Relaxed structures from a DFT study of an O vacancy near the interface of amorphous Hf0.5Zr0.5O2 on amorphous SiO2

They can include metastable forms and reference structures, such as a clean host or a free molecule. Learned potentials proposed many of the starting structures, and made any amorphous part.

A periodic cell (Hf20O149Si35Zr20, charge +1, net moment 1 μB), relaxed in r2SCAN:
224
Lattice="11 0 0 0 11 0 0 0 24.4819" pbc="T T T"
O 6.978 3.651 0.117
Hf 7.985 7.351 0.093
Si 7.926 2.317 0.2
Zr 3.24 10.733 0.251
O 1.114 3.275 0.537
O 0.641 8.646 0.467
Hf 4.255 7.573 0.916
O 6.978 1.199 0.962
O 9.249 2.748 1.07
Zr 10.556 4.654 1.142
O 6.181 7.994 1.233
O 1.514 0.211 1.296
O 8.642 5.749 1.312
Hf 10.732 10.255 1.309
O 8.961 8.649 1.464
Zr 7.224 10.051 1.535
O 3.945 0.835 1.868
O 3.379 9.242 1.937
Zr 2.186 2.104 2.031
O 9.021 0.106 2.063
O 4.129 3.3 2.444
O 0.489 5.959 2.372
O 3.309 6.681 2.466
Hf 5.598 1.904 2.732
O 0.163 1.622 2.978
O 7.319 2.942 2.961
Hf 7.755 4.934 2.965
O 0.179 9.069 3.013
O 5.798 10.783 3.005
Hf 9.216 1.901 3.115
O 9.701 4.148 3.196
Hf 1.625 7.622 3.346
O 1.63 3.608 3.39
O 7.524 9.172 3.412
O 5.827 5.46 3.46
Zr 3.825 4.972 3.594
Zr 9.312 8.273 3.56
Zr 3.684 10.441 3.571
O 2.493 1.014 3.858
O 8.2 6.583 4.085
Zr 0.254 5.007 4.388
O 8.204 0.614 4.483
O 2.124 5.982 4.649
O 10.899 7.136 4.647
O 2.773 8.725 4.579
O 5.288 1.689 4.696
Hf 1.089 2.049 4.929
Zr 6.668 10.158 4.953
O 9.924 2.433 5.217
O 3.772 3.86 5.288
O 7.382 4.358 5.293
O 4.653 10.189 5.346
O 0.243 0.221 5.548
Zr 6.518 6.244 5.475
O 6.157 8.218 5.538
O 9.189 8.997 5.53
O 4.459 6.294 5.614
O 1.189 3.866 5.882
O 9.998 5.238 6.028
Zr 9.27 0.364 6.173
Hf 4.183 8.339 6.241
O 2.41 1.401 6.443
Hf 4.337 2.235 6.398
Zr 8.777 3.686 6.463
Zr 9.971 7.319 6.534
Hf 2.712 5.155 6.608
O 7.376 10.611 6.859
O 7.985 6.601 7.014
O 0.371 8.603 7.236
Zr 1.31 10.782 7.208
O 8.404 1.849 7.253
O 2.765 9.463 7.427
O 5.993 2.894 7.586
O 4.772 0.677 7.733
O 0.977 5.931 7.681
O 3.293 6.908 7.701
O 3.553 3.785 7.859
O 10.412 0.062 8.02
O 5.057 8.802 8.049
Zr 6.772 0.975 8.292
O 5.755 5.79 8.297
O 8.975 4.208 8.533
O 0.814 3.108 8.639
Hf 1.656 7.791 8.573
Hf 7.764 6.101 8.982
O 9.753 6.81 9.049
O 2.051 0.401 9.091
Hf 3.971 10.348 9.092
Hf 5.173 3.969 9.163
Zr 0.025 4.777 9.218
Hf 4.801 7.316 9.446
O 8.562 1.133 9.72
O 6.114 10.532 9.703
O 6.923 7.686 9.765
O 3.137 8.537 9.815
O 0.462 9.161 9.909
Zr 1.997 2.256 10.018
Zr 10.29 10.966 9.973
O 6.195 2.247 10.091
O 6.953 4.63 10.196
O 1.056 6.498 10.173
Hf 8.207 3.049 10.363
O 3.778 5.809 10.431
O 3.851 3.165 10.513
O 9.121 9.395 10.745
Zr 10.397 7.694 10.816
O 0.186 1.541 10.946
O 9.791 4.162 10.914
O 1.281 4.034 11.041
Zr 7.092 9.387 11.003
O 5.161 8.348 11.332
O 4.033 10.666 11.346
Hf 4.705 1.638 11.507
O 8.786 6.674 11.644
Hf 2.252 5.692 11.749
Si 4.228 9.317 12.226
O 7.406 10.955 12.217
O 2.74 1.837 12.273
O 8.606 2.35 12.361
Hf 10.736 3.045 12.388
O 0.607 7 12.532
O 6.022 2.031 12.933
O 2.907 8.667 12.882
O 7.212 8.171 12.996
Si 7.476 1.32 13.063
Si 8.328 6.974 13.141
O 3.361 6.024 13.364
O 0.934 4.315 13.506
O 5.197 9.736 13.499
O 0.43 1.685 13.645
Si 2.013 1.431 13.687
O 9.544 7.699 13.932
O 2.268 10.876 13.934
O 7.755 5.752 14.026
Si 0.123 7.386 14.054
Si 6.208 8.687 14.216
Si 2.297 9.332 14.252
O 0.831 8.743 14.513
O 7.843 0.98 14.601
O 9.667 4.128 14.58
Si 4.329 6.11 14.633
O 5.417 7.349 14.622
O 5.075 4.671 14.757
O 2.745 2.215 14.897
Si 0.232 4.618 14.939
O 0.366 6.216 15.131
Si 8.319 4.827 15.246
O 7.2 9.441 15.243
O 3.209 9.068 15.542
O 7.209 3.804 15.825
Si 7.87 10.857 15.762
Si 5.588 3.854 16.062
O 3.551 6.302 16.051
O 4.972 2.361 16.21
Si 3.421 1.905 16.337
O 0.608 3.892 16.304
O 9.389 10.788 16.328
O 8.844 5.747 16.465
O 3.188 0.376 16.767
O 0.43 1.309 17.015
Si 3.454 9.807 16.96
O 7.012 0.256 17.068
Si 1.004 2.785 17.426
O 5.059 4.645 17.394
O 4.989 9.691 17.351
O 2.617 2.766 17.459
Si 4.305 6.094 17.474
Si 10.116 0.529 17.582
O 5.519 7.134 17.687
Si 8.995 5.717 18.084
O 2.587 9.047 18.084
Si 6.267 10.271 18.103
O 9.238 1.673 18.351
O 10.328 6.499 18.533
O 8.951 4.203 18.6
O 3.228 6.447 18.63
O 7.122 8.963 18.553
O 10.434 10.435 18.727
O 7.778 6.439 18.797
O 0.347 3.163 18.859
Si 6.576 7.466 18.859
Si 9.763 2.961 19.2
Si 2.679 7.881 19.214
O 5.927 0.112 19.431
O 1.23 7.661 19.814
Si 10.713 7.187 19.949
Si 9.848 10.108 20.21
O 5.946 7.248 20.329
O 9.833 8.499 20.33
O 3.645 8.404 20.418
O 8.354 10.673 20.449
Si 6.918 0.37 20.68
O 9.522 2.814 20.797
O 7.076 1.958 20.866
O 10.503 6.106 21.149
Si 4.695 7.539 21.307
O 10.8 10.845 21.295
Si 8.191 2.75 21.727
O 3.909 6.216 21.806
O 6.213 10.779 22
O 7.651 4.223 22.098
O 0.988 7.504 22.648
O 5.31 8.378 22.564
Si 0.335 0.303 22.741
O 0.903 1.84 22.695
Si 10.631 6.554 22.712
O 2.506 4.087 22.865
O 5.104 4.157 22.858
Si 3.794 5.103 22.998
O 1.64 10.26 23.05
O 8.39 1.966 23.151
O 9.358 7.396 23.189
Si 6.071 9.687 23.152
Si 6.601 4.573 23.294
Si 1.869 2.79 23.608
Si 1.51 8.657 23.616
O 6.714 6.112 23.679
O 10.783 5.344 23.785
O 7.466 9.344 23.909
O 10.345 0.011 23.957
O 3.085 8.598 24.009
O 2.986 1.794 24.255
O 3.827 5.902 24.398
O 5.21 10.281 24.402

A periodic cell (Hf20O149Si35Zr20, charge +2), relaxed in r2SCAN:
224
Lattice="11 0 0 0 11 0 0 0 24.4819" pbc="T T T"
Hf 7.999 7.358 0.058
Si 7.923 2.311 0.213
O 6.991 3.662 0.156
Zr 3.251 10.726 0.242
O 1.129 3.262 0.526
O 0.648 8.643 0.455
Hf 4.269 7.566 0.896
O 6.974 1.198 0.983
O 9.255 2.74 1.075
Zr 10.581 4.642 1.114
O 6.194 7.995 1.226
O 1.528 0.203 1.293
O 8.671 5.75 1.274
Hf 10.74 10.255 1.292
O 8.967 8.641 1.444
Zr 7.219 10.037 1.523
O 3.957 0.818 1.872
O 3.376 9.222 1.941
Zr 2.197 2.088 2.022
O 9.023 0.092 2.057
O 4.137 3.282 2.443
O 0.501 5.953 2.355
O 3.326 6.663 2.45
Hf 5.608 1.89 2.744
Hf 7.771 4.919 2.889
O 0.17 1.597 2.979
O 7.329 2.931 2.982
O 0.183 9.06 2.997
O 5.803 10.767 3.018
Hf 9.221 1.88 3.108
O 9.701 4.144 3.184
Hf 1.635 7.612 3.309
O 1.623 3.593 3.381
O 5.847 5.427 3.448
O 7.529 9.149 3.398
Zr 9.318 8.254 3.515
Zr 3.832 4.959 3.578
Zr 3.692 10.424 3.569
O 2.506 1.002 3.863
O 8.205 6.545 4.052
Zr 0.253 5.003 4.364
O 8.217 0.588 4.489
O 2.123 5.971 4.631
O 10.897 7.133 4.623
O 2.783 8.693 4.571
O 5.303 1.671 4.716
Hf 1.097 2.037 4.917
Zr 6.677 10.126 4.946
O 9.933 2.402 5.205
O 3.749 3.821 5.263
O 7.353 4.32 5.367
Zr 6.533 6.211 5.424
O 4.657 10.161 5.356
O 6.148 8.188 5.521
O 9.179 8.992 5.503
O 0.271 0.201 5.574
O 4.463 6.253 5.589
O 1.171 3.853 5.88
O 9.991 5.242 6.003
Zr 9.288 0.341 6.165
Hf 4.173 8.282 6.197
Hf 4.338 2.229 6.398
Zr 8.808 3.666 6.45
O 2.42 1.399 6.455
Zr 9.953 7.326 6.49
Hf 2.705 5.128 6.583
O 7.387 10.59 6.862
O 7.98 6.611 7.011
O 0.351 8.582 7.241
Zr 1.335 10.801 7.238
O 8.429 1.83 7.257
O 2.765 9.433 7.417
O 6.005 2.851 7.621
O 0.961 5.894 7.706
O 3.263 6.873 7.687
O 4.762 0.669 7.788
O 3.595 3.806 7.818
O 5.055 8.691 8.041
O 10.459 0.083 8.056
Zr 6.803 0.949 8.28
O 5.735 5.754 8.323
O 9.002 4.201 8.53
Hf 1.623 7.75 8.566
O 0.807 3.075 8.682
Hf 7.753 6.093 8.96
Hf 4.046 10.202 9.002
O 2.197 0.406 9.123
O 9.738 6.792 9.103
Hf 5.174 3.903 9.166
Zr 0.029 4.779 9.231
Hf 4.759 7.206 9.478
O 6.13 10.45 9.616
O 8.553 1.095 9.714
O 6.897 7.657 9.803
O 3.116 8.463 9.809
O 0.413 9.155 9.914
Zr 10.253 10.952 10.01
Zr 1.914 2.206 10.07
O 6.256 2.214 10.154
O 6.971 4.594 10.172
O 1.044 6.479 10.211
O 3.878 2.731 10.27
Hf 8.248 3.046 10.323
O 3.779 5.655 10.472
O 9.813 4.166 10.929
Zr 10.376 7.689 10.851
O 9.076 9.437 10.886
O 0.139 1.507 11.002
Zr 7.048 9.365 10.995
O 1.31 3.99 11.089
O 4.066 10.685 11.245
O 5.116 8.338 11.326
Hf 4.89 1.561 11.623
O 8.772 6.699 11.694
Hf 2.199 5.678 11.82
O 6.95 0.19 12.081
Si 4.187 9.343 12.188
O 2.916 1.88 12.35
O 8.589 2.343 12.35
Hf 10.689 3.089 12.468
O 0.578 7.037 12.561
O 2.847 8.745 12.844
O 7.188 8.232 13.004
Si 7.391 1.419 13.063
O 6.005 2.283 13.076
Si 8.309 7.032 13.181
O 3.345 6.077 13.382
O 0.943 4.41 13.502
O 5.138 9.754 13.48
O 0.532 1.768 13.633
Si 2.112 1.502 13.723
O 9.519 7.773 13.965
O 2.31 10.939 13.968
O 7.748 5.803 14.062
Si 0.098 7.456 14.081
Si 6.156 8.722 14.223
Si 2.289 9.39 14.255
O 7.856 0.918 14.517
O 9.685 4.153 14.516
O 0.813 8.818 14.509
O 5.394 7.374 14.626
Si 4.312 6.132 14.657
O 5.061 4.696 14.773
Si 0.24 4.686 14.948
O 2.775 2.289 14.96
Si 8.326 4.828 15.234
O 0.346 6.282 15.153
O 7.157 9.463 15.248
O 3.196 9.094 15.54
Si 7.867 10.866 15.749
O 7.212 3.803 15.795
Si 5.593 3.88 16.075
O 3.53 6.316 16.07
O 4.979 2.392 16.276
O 0.606 3.926 16.293
O 9.388 10.819 16.307
Si 3.425 1.943 16.404
O 8.906 5.687 16.462
O 3.162 0.407 16.794
O 7.019 0.309 17.042
O 0.412 1.351 17.012
Si 3.453 9.835 16.961
O 5.002 9.754 17.3
Si 0.986 2.824 17.436
O 5.095 4.698 17.402
O 2.599 2.804 17.508
Si 4.295 6.122 17.492
Si 10.103 0.558 17.577
O 5.471 7.206 17.697
Si 8.992 5.717 18.088
O 2.622 9.055 18.093
Si 6.268 10.323 18.078
O 9.219 1.699 18.343
O 10.327 6.496 18.531
O 7.12 9.013 18.526
O 8.898 4.227 18.664
O 3.214 6.445 18.651
O 7.759 6.488 18.707
O 10.415 10.457 18.715
Si 6.569 7.518 18.836
O 0.311 3.21 18.855
Si 9.735 2.977 19.215
Si 2.683 7.89 19.227
O 5.925 0.154 19.41
O 1.221 7.699 19.804
Si 10.712 7.201 19.938
Si 9.836 10.116 20.199
O 5.977 7.291 20.322
O 9.816 8.506 20.311
O 3.647 8.396 20.438
O 8.346 10.689 20.449
Si 6.906 0.381 20.675
O 9.516 2.794 20.812
O 7.058 1.966 20.889
O 10.517 6.112 21.133
Si 4.717 7.533 21.305
O 10.8 10.838 21.285
Si 8.186 2.742 21.743
O 3.955 6.189 21.787
O 6.189 10.76 21.977
O 7.668 4.22 22.129
O 1.012 7.494 22.64
O 5.317 8.357 22.581
Si 0.344 0.299 22.725
O 0.919 1.833 22.682
Si 10.655 6.547 22.695
O 2.522 4.076 22.854
O 5.118 4.132 22.883
Si 3.812 5.089 22.987
O 1.648 10.257 23.04
Si 6.073 9.681 23.142
O 8.373 1.952 23.167
O 9.38 7.389 23.174
Si 6.61 4.566 23.315
Si 1.887 2.779 23.594
Si 1.52 8.655 23.605
O 6.711 6.109 23.691
O 10.807 5.334 23.767
O 10.358 0.016 23.948
O 7.477 9.348 23.892
O 3.095 8.603 24.006
O 2.999 1.783 24.253
O 3.829 5.902 24.381
O 5.226 10.274 24.407

A periodic cell (Hf20O149Si35Zr20), relaxed in r2SCAN:
224
Lattice="11 0 0 0 11 0 0 0 24.4819" pbc="T T T"
O 6.957 3.661 0.091
Hf 7.973 7.361 0.127
Si 7.911 2.336 0.199
Zr 3.237 10.755 0.255
O 1.101 3.293 0.546
O 0.638 8.671 0.491
Hf 4.24 7.587 0.931
O 6.968 1.217 0.956
O 9.232 2.769 1.072
Zr 10.53 4.663 1.167
O 6.167 8.002 1.238
O 1.514 0.228 1.3
Hf 10.726 10.283 1.346
O 8.615 5.765 1.352
O 8.948 8.668 1.482
Zr 7.221 10.075 1.548
O 3.938 0.866 1.868
O 3.392 9.27 1.921
Zr 2.174 2.124 2.047
O 9.002 0.129 2.066
O 0.478 5.964 2.379
O 4.114 3.33 2.481
O 3.298 6.702 2.478
Hf 5.583 1.931 2.761
O 0.14 1.607 2.971
O 7.303 2.97 2.966
Hf 7.742 4.967 3.035
O 0.164 9.084 3.031
O 5.79 10.811 3.003
Hf 9.2 1.922 3.13
O 9.694 4.155 3.21
O 1.586 3.601 3.402
Hf 1.599 7.626 3.362
O 7.513 9.198 3.423
O 5.825 5.497 3.491
Zr 3.845 5.014 3.64
Zr 9.295 8.293 3.606
Zr 3.668 10.459 3.564
O 2.478 1.029 3.86
O 8.205 6.608 4.145
Zr 0.25 5.007 4.407
O 8.185 0.639 4.481
O 2.746 8.754 4.563
O 5.271 1.711 4.716
O 2.121 5.993 4.658
O 10.902 7.141 4.663
Hf 1.078 2.054 4.946
Zr 6.65 10.182 4.965
O 9.914 2.451 5.225
O 3.763 3.879 5.319
O 7.384 4.384 5.307
O 4.639 10.199 5.319
O 0.217 0.235 5.534
O 6.154 8.227 5.521
O 9.204 9.018 5.55
O 4.451 6.307 5.622
Zr 6.52 6.264 5.59
O 1.188 3.876 5.889
O 9.996 5.235 6.043
Zr 9.245 0.373 6.183
Hf 4.174 8.371 6.24
Hf 4.324 2.251 6.436
O 2.392 1.409 6.451
Zr 8.77 3.693 6.489
Hf 2.702 5.176 6.633
Zr 10.008 7.308 6.572
O 7.362 10.632 6.859
O 8.032 6.646 7.048
O 0.389 8.63 7.246
Zr 1.281 10.763 7.189
O 8.377 1.864 7.26
O 2.77 9.489 7.424
O 5.942 2.921 7.611
O 0.968 5.981 7.641
O 4.792 0.633 7.657
O 3.312 6.933 7.696
O 3.506 3.807 7.923
O 10.367 0.036 8
O 5.09 8.848 7.986
O 5.823 5.818 8.239
Zr 6.731 1.013 8.307
O 8.953 4.22 8.544
O 0.797 3.124 8.597
Hf 1.693 7.825 8.578
Hf 7.799 6.117 9.028
O 1.941 0.383 9.071
O 9.804 6.806 9.052
Hf 3.901 10.493 9.132
Hf 5.131 4.045 9.233
Zr 0.026 4.762 9.219
Hf 4.872 7.42 9.372
O 8.557 1.149 9.738
O 6.968 7.749 9.718
O 6.102 10.594 9.745
O 3.188 8.585 9.803
O 0.502 9.14 9.932
Zr 2.048 2.264 9.975
Zr 10.306 10.959 9.952
O 6.171 2.317 10.092
O 1.134 6.48 10.135
O 6.942 4.68 10.23
O 3.891 5.831 10.293
Hf 8.172 3.053 10.395
O 3.826 3.362 10.702
O 9.155 9.356 10.695
Zr 10.453 7.671 10.824
O 0.206 1.524 10.907
O 9.789 4.14 10.912
O 1.266 4.029 11.008
Zr 7.126 9.424 10.991
O 5.215 8.354 11.313
O 4.025 10.662 11.381
Hf 4.618 1.679 11.474
Hf 2.393 5.612 11.613
O 8.784 6.627 11.568
Si 4.273 9.308 12.214
O 2.655 1.804 12.258
Hf 10.765 2.981 12.338
O 7.607 10.876 12.274
O 8.623 2.344 12.375
O 0.695 6.901 12.491
O 6.052 1.896 12.867
O 2.976 8.625 12.888
O 7.261 8.137 12.969
Si 7.524 1.267 13.064
Si 8.363 6.93 13.078
O 3.418 5.973 13.282
O 0.917 4.191 13.534
O 5.261 9.716 13.48
O 0.364 1.588 13.634
Si 1.952 1.372 13.673
O 9.621 7.649 13.81
O 2.248 10.824 13.935
O 7.794 5.734 14.004
Si 0.19 7.293 13.997
Si 6.256 8.65 14.183
Si 2.336 9.28 14.24
O 0.892 8.639 14.5
O 7.839 0.969 14.632
Si 4.356 6.083 14.57
O 5.451 7.314 14.576
O 9.643 4.08 14.655
O 5.086 4.639 14.718
O 2.695 2.163 14.884
Si 0.217 4.539 14.944
O 0.364 6.142 15.106
O 7.23 9.394 15.239
Si 8.314 4.829 15.261
O 3.256 9.048 15.535
O 7.196 3.813 15.844
Si 7.864 10.825 15.765
Si 5.574 3.831 16.037
O 3.569 6.293 15.985
O 4.958 2.338 16.163
Si 3.409 1.875 16.305
O 0.607 3.864 16.336
O 9.375 10.756 16.359
O 8.802 5.783 16.474
O 3.207 0.35 16.756
O 0.431 1.275 17.026
Si 3.444 9.781 16.959
O 6.978 0.201 17.062
Si 1.012 2.749 17.436
O 5.012 4.613 17.361
Si 4.303 6.084 17.42
O 4.952 9.634 17.44
O 2.625 2.725 17.451
Si 10.114 0.506 17.596
O 5.552 7.08 17.65
Si 8.991 5.715 18.085
O 2.52 9.039 18.053
Si 6.257 10.232 18.125
O 9.238 1.654 18.365
O 10.316 6.506 18.546
O 8.988 4.189 18.565
O 3.225 6.46 18.569
O 7.116 8.925 18.573
O 10.444 10.424 18.749
O 7.775 6.4 18.843
O 0.367 3.119 18.879
Si 6.566 7.423 18.857
Si 9.775 2.949 19.2
Si 2.662 7.875 19.182
O 5.94 0.097 19.442
O 1.238 7.618 19.824
Si 10.711 7.178 19.967
Si 9.855 10.107 20.232
O 5.904 7.203 20.311
O 3.639 8.413 20.37
O 9.851 8.5 20.357
O 8.357 10.663 20.457
Si 6.929 0.374 20.687
O 9.522 2.833 20.797
O 7.088 1.965 20.852
O 10.491 6.107 21.172
Si 4.669 7.552 21.29
O 10.793 10.859 21.316
Si 8.189 2.766 21.725
O 3.86 6.251 21.811
O 6.227 10.808 22.015
O 7.636 4.238 22.08
O 5.301 8.409 22.521
O 0.887 1.856 22.709
Si 10.61 6.568 22.735
O 0.963 7.524 22.668
Si 0.325 0.318 22.766
O 5.09 4.195 22.829
O 2.489 4.106 22.87
Si 3.774 5.128 22.999
O 8.389 1.986 23.148
O 1.631 10.276 23.063
O 9.337 7.412 23.206
Si 6.066 9.698 23.151
Si 6.59 4.596 23.279
Si 1.856 2.809 23.621
Si 1.498 8.673 23.637
O 6.712 6.131 23.672
O 10.758 5.358 23.806
O 7.452 9.347 23.915
O 10.337 0.024 23.98
O 3.078 8.605 24.008
O 2.98 1.816 24.252
O 3.82 5.916 24.402
O 5.197 10.295 24.39

A periodic cell (Hf20O149Si35Zr20, charge +1, net moment 1 μB), relaxed in r2SCAN:
224
Lattice="11 0 0 0 11 0 0 0 24.4819" pbc="T T T"
O 6.983 3.649 0.132
Hf 7.998 7.352 0.09
Si 7.927 2.309 0.206
Zr 3.256 10.729 0.239
O 1.13 3.266 0.527
O 0.645 8.646 0.462
Hf 4.27 7.569 0.904
O 6.977 1.193 0.968
O 9.26 2.74 1.06
Zr 10.568 4.642 1.125
O 6.196 7.997 1.238
O 1.535 0.202 1.284
O 8.66 5.739 1.287
Hf 10.746 10.263 1.312
O 8.965 8.64 1.469
Zr 7.233 10.042 1.545
O 3.958 0.826 1.861
O 3.392 9.231 1.928
Zr 2.199 2.089 2.024
O 9.028 0.103 2.052
O 4.141 3.286 2.446
O 0.507 5.947 2.354
O 3.324 6.669 2.449
Hf 5.611 1.891 2.735
Hf 7.765 4.92 2.931
O 0.183 1.584 2.96
O 7.333 2.928 2.956
O 0.192 9.066 3.007
O 5.799 10.773 3.006
Hf 9.238 1.892 3.114
O 9.711 4.145 3.169
Hf 1.629 7.604 3.319
O 1.627 3.585 3.384
O 5.841 5.453 3.43
O 7.551 9.199 3.433
Zr 3.843 4.965 3.587
Zr 9.323 8.274 3.56
Zr 3.695 10.425 3.566
O 2.516 1.004 3.858
O 8.205 6.577 4.048
Zr 0.263 4.99 4.37
O 8.247 0.615 4.489
O 2.135 5.966 4.627
O 10.914 7.125 4.631
O 2.792 8.694 4.558
O 5.332 1.662 4.71
Hf 1.107 2.038 4.925
Zr 6.665 10.19 4.974
O 9.966 2.447 5.171
O 3.777 3.835 5.271
O 7.386 4.352 5.277
Zr 6.546 6.247 5.436
O 4.638 10.184 5.364
O 6.149 8.219 5.5
O 9.219 8.973 5.542
O 0.285 0.209 5.571
O 4.476 6.269 5.591
O 1.195 3.859 5.882
O 9.997 5.236 5.991
Zr 9.298 0.33 6.187
Hf 4.179 8.294 6.199
Hf 4.359 2.223 6.401
Zr 8.799 3.673 6.43
O 2.427 1.408 6.451
Zr 9.996 7.306 6.526
Hf 2.716 5.134 6.591
O 7.399 10.64 6.836
O 7.983 6.607 6.998
O 0.386 8.601 7.238
Zr 1.352 10.8 7.235
O 8.532 1.845 7.257
O 2.793 9.443 7.412
O 5.994 2.911 7.581
O 0.945 5.934 7.668
O 3.274 6.876 7.692
O 4.76 0.727 7.817
O 3.567 3.803 7.838
O 5.078 8.696 8.029
O 10.489 0.066 8.064
O 5.734 5.762 8.313
Zr 6.868 1.047 8.358
O 9.003 4.246 8.477
O 0.798 3.076 8.644
Hf 1.641 7.766 8.575
Hf 7.748 6.08 8.953
Hf 4.092 10.23 8.988
O 2.215 0.407 9.117
O 9.734 6.805 9.077
Hf 5.177 3.905 9.162
Zr 0.012 4.771 9.204
Hf 4.777 7.224 9.479
O 6.143 10.444 9.61
O 8.569 0.955 9.792
O 6.909 7.648 9.809
O 3.142 8.48 9.807
O 0.438 9.119 9.919
Zr 1.929 2.223 10.022
Zr 10.286 10.924 10.023
O 6.197 2.192 10.209
Hf 8.205 2.996 10.237
O 6.959 4.587 10.156
O 1.048 6.463 10.189
O 3.863 2.783 10.313
O 3.787 5.679 10.476
Zr 10.373 7.663 10.845
O 9.816 4.127 10.857
O 9.114 9.395 10.919
O 0.185 1.5 10.987
Zr 7.075 9.391 10.974
O 1.317 3.989 11.058
O 4.075 10.707 11.249
O 5.137 8.359 11.326
Hf 4.856 1.587 11.669
O 8.78 6.654 11.699
Hf 2.199 5.666 11.79
O 6.957 0.16 12.111
Si 4.197 9.357 12.178
O 8.608 2.299 12.337
O 2.882 1.887 12.374
Hf 10.671 3.043 12.395
O 0.586 7.021 12.549
O 2.853 8.756 12.833
O 7.192 8.224 12.996
Si 7.408 1.405 13.061
O 6.023 2.273 13.102
Si 8.305 7.019 13.173
O 3.311 6.066 13.391
O 0.881 4.38 13.474
O 5.128 9.754 13.491
O 0.484 1.754 13.642
Si 2.063 1.497 13.73
O 9.523 7.752 13.956
O 2.273 10.934 13.983
O 7.72 5.813 14.074
Si 0.101 7.427 14.068
Si 6.153 8.712 14.204
Si 2.286 9.381 14.246
O 7.862 0.908 14.528
O 0.822 8.783 14.509
O 9.636 4.155 14.569
O 5.379 7.367 14.605
Si 4.291 6.132 14.651
O 5.032 4.692 14.778
Si 0.203 4.655 14.926
O 2.734 2.277 14.972
O 0.337 6.252 15.141
O 7.146 9.444 15.247
Si 8.293 4.852 15.257
O 3.193 9.093 15.538
Si 7.852 10.848 15.745
O 7.185 3.82 15.822
Si 5.566 3.876 16.078
O 3.531 6.334 16.077
O 4.959 2.384 16.268
O 0.599 3.91 16.277
O 9.366 10.786 16.326
Si 3.406 1.934 16.402
O 8.838 5.743 16.484
O 3.167 0.398 16.801
O 6.989 0.292 17.032
O 0.395 1.337 17.003
Si 3.441 9.824 16.961
O 4.981 9.715 17.338
Si 0.97 2.813 17.42
O 5.055 4.676 17.411
O 2.582 2.786 17.514
Si 4.303 6.124 17.491
Si 10.092 0.543 17.576
O 5.521 7.164 17.679
Si 8.979 5.723 18.102
O 2.59 9.058 18.092
Si 6.259 10.306 18.08
O 9.203 1.683 18.34
O 10.329 6.481 18.538
O 7.126 9.003 18.523
O 8.889 4.214 18.631
O 3.24 6.47 18.66
O 10.425 10.457 18.723
O 0.296 3.198 18.84
O 7.781 6.487 18.803
Si 6.577 7.51 18.848
Si 9.72 2.969 19.199
Si 2.676 7.901 19.233
O 5.926 0.14 19.414
O 1.219 7.679 19.81
Si 10.707 7.192 19.946
Si 9.841 10.115 20.204
O 5.943 7.308 20.317
O 9.82 8.505 20.312
O 8.35 10.685 20.445
O 3.625 8.422 20.45
Si 6.909 0.374 20.675
O 9.506 2.799 20.797
O 7.056 1.961 20.881
O 10.503 6.112 21.145
Si 4.695 7.551 21.312
O 10.798 10.839 21.293
Si 8.181 2.743 21.736
O 3.932 6.206 21.788
O 6.202 10.755 21.98
O 7.659 4.221 22.113
O 0.999 7.5 22.645
O 5.315 8.363 22.584
Si 0.342 0.3 22.736
O 0.914 1.835 22.684
Si 10.642 6.552 22.708
O 2.517 4.08 22.851
O 5.114 4.149 22.864
Si 3.804 5.099 22.987
O 1.647 10.256 23.04
O 8.379 1.953 23.155
O 9.369 7.395 23.188
Si 6.082 9.679 23.151
Si 6.607 4.571 23.307
Si 1.884 2.783 23.597
Si 1.516 8.657 23.612
O 6.715 6.11 23.692
O 10.797 5.335 23.77
O 7.481 9.343 23.903
O 10.358 0.015 23.958
O 3.091 8.598 24.004
O 3.002 1.786 24.24
O 3.829 5.904 24.382
O 5.225 10.278 24.401
